Relaxed structures: P-3c1 Mg4Nb2O9(0001) on P63/mmc MoSe2(0001)

3 cells of Mg4Nb2O9(0001) on 7 of MoSe2(0001), with [10-10] along [5-4-10]; the film is strained by −1.6% and −1.6% in the plane and +1.1% along its normal. The learned potential PET-MAD placed the film on the substrate, for up to three pairs of terminations. DFT then relaxed up to 6 Å on each side of the interface, with the rest of the substrate held and the rest of the film rigid, and the same atoms of each slab alone.

The strained slab of P-3c1 Mg4Nb2O9(0001) alone (36 Mg, 18 Nb and 81 O atoms), relaxed in r2SCAN+rVV10:
135
Lattice="-1.655 8.5995 0 -6.6199 -5.733 0 0 0 33.6" pbc="T T F"
Mg -7.038 -3.299 7.03
Mg -5.382 1.479 7.029
Mg -3.728 6.257 7.031
O -5.81 -4.647 7.406
O -3.854 -2.731 7.406
O -6.483 -1.562 7.405
O -1.518 -0.606 7.406
O -4.155 0.13 7.405
O -7.164 1.091 7.405
O -2.199 2.046 7.406
O -4.828 3.216 7.405
O -2.501 4.908 7.406
Nb -4.831 -1.387 8.255
Nb -8.14 2.434 8.255
Nb -3.176 3.39 8.255
Mg -7.589 -0.432 8.794
Mg -2.624 0.524 8.794
Mg -5.934 4.346 8.794
O -5.321 -2.799 9.75
O -3.362 -1.107 9.75
O -5.808 -0.256 9.749
O -0.843 0.699 9.75
O -3.666 1.978 9.749
O -6.672 2.715 9.749
O -1.708 3.671 9.75
O -4.153 4.521 9.749
O -2.011 6.756 9.749
Mg -7.037 -3.298 10.627
Mg -5.382 1.479 10.627
Mg -3.727 6.257 10.627
Nb -4.83 -1.387 11.259
Nb -8.14 2.435 11.258
Nb -3.175 3.39 11.259
O -6.046 -4.518 12.088
O -3.624 -2.591 12.089
O -6.476 -1.829 12.087
O -1.511 -0.874 12.087
O -4.391 0.259 12.088
O -6.934 1.232 12.089
O -1.969 2.187 12.089
O -4.821 2.948 12.087
O -2.736 5.037 12.088
Mg -7.589 -0.431 13.062
Mg -2.624 0.524 13.062
Mg -5.934 4.346 13.062
Mg -7.037 -3.298 13.494
Mg -5.382 1.479 13.494
Mg -3.727 6.257 13.494
O -5.271 -3.034 14.469
O -3.185 -0.944 14.467
O -6.036 -0.184 14.468
O -1.071 0.772 14.468
O -3.616 1.744 14.469
O -6.495 2.878 14.467
O -1.53 3.833 14.467
O -4.381 4.593 14.468
O -1.961 6.521 14.469
Nb -4.83 -1.387 15.286
Nb -8.14 2.435 15.286
Nb -3.175 3.391 15.286
Mg -7.588 -0.432 15.963
Mg -2.623 0.524 15.963
Mg -5.933 4.346 15.963
O -6.009 -4.77 16.8
O -3.86 -2.497 16.801
O -6.277 -1.672 16.8
O -1.312 -0.716 16.8
O -4.354 0.008 16.8
O -7.17 1.325 16.801
O -2.205 2.28 16.801
O -4.622 3.106 16.8
O -2.699 4.785 16.8
Mg -7.036 -3.298 17.645
Mg -5.381 1.48 17.645
Mg -3.726 6.257 17.645
Nb -4.83 -1.388 18.314
Nb -8.14 2.434 18.314
Nb -3.175 3.39 18.314
O -5.502 -2.952 19.133
O -3.14 -1.188 19.137
O -5.849 -0.024 19.136
O -0.884 0.931 19.136
O -3.847 1.826 19.133
O -6.45 2.634 19.137
O -1.485 3.589 19.137
O -4.194 4.754 19.136
O -2.192 6.603 19.133
Mg -7.589 -0.432 20.108
Mg -2.624 0.523 20.108
Mg -5.934 4.345 20.108
Mg -7.037 -3.299 20.542
Mg -5.382 1.479 20.542
Mg -3.727 6.256 20.542
O -5.811 -4.599 21.515
O -3.814 -2.752 21.514
O -6.521 -1.59 21.517
O -1.556 -0.634 21.517
O -4.156 0.179 21.515
O -7.124 1.07 21.514
O -2.159 2.025 21.514
O -4.866 3.188 21.517
O -2.501 4.956 21.515
Nb -4.83 -1.387 22.343
Nb -8.139 2.435 22.343
Nb -3.175 3.391 22.343
Mg -7.588 -0.432 22.976
Mg -2.623 0.524 22.976
Mg -5.933 4.345 22.976
O -5.316 -2.796 23.854
O -3.367 -1.106 23.852
O -5.806 -0.264 23.855
O -0.841 0.692 23.855
O -3.661 1.981 23.854
O -6.677 2.716 23.852
O -1.712 3.672 23.852
O -4.151 4.514 23.855
O -2.006 6.759 23.854
Mg -7.035 -3.299 24.796
Mg -5.38 1.479 24.796
Mg -3.725 6.256 24.796
Nb -4.828 -1.388 25.354
Nb -8.138 2.434 25.354
Nb -3.173 3.39 25.354
O -6.07 -4.552 26.199
O -3.636 -2.552 26.198
O -6.432 -1.838 26.2
O -1.467 -0.883 26.2
O -4.415 0.226 26.199
O -6.946 1.27 26.198
O -1.981 2.225 26.198
O -4.777 2.939 26.2
O -2.76 5.003 26.199
Mg -7.586 -0.432 26.607
Mg -2.621 0.523 26.607
Mg -5.931 4.345 26.607
